Relaxed crystal structures

LaCrO3 (Pm-3m), relaxed in r2SCAN+U:
{"group": "Pm-3m", "cell": {"a": 3.875}, "sites": [["La", "1a", 0, 0, 0], ["Cr", "1b", 0.5, 0.5, 0.5], ["O", "3c", 0, 0.5, 0.5]]}

KCoO2 (Ima2), relaxed in r2SCAN+U:
{"group": "Ima2", "cell": {"a": 5.601, "b": 8.174, "c": 5.401}, "sites": [["Co", "4b", 0.25, 0.127, 0], ["K", "4b", 0.25, 0.6281, 0.0072], ["O", "4b", 0.25, 0.1734, 0.3331], ["O", "4a", 0, 0, 0.8948]]}
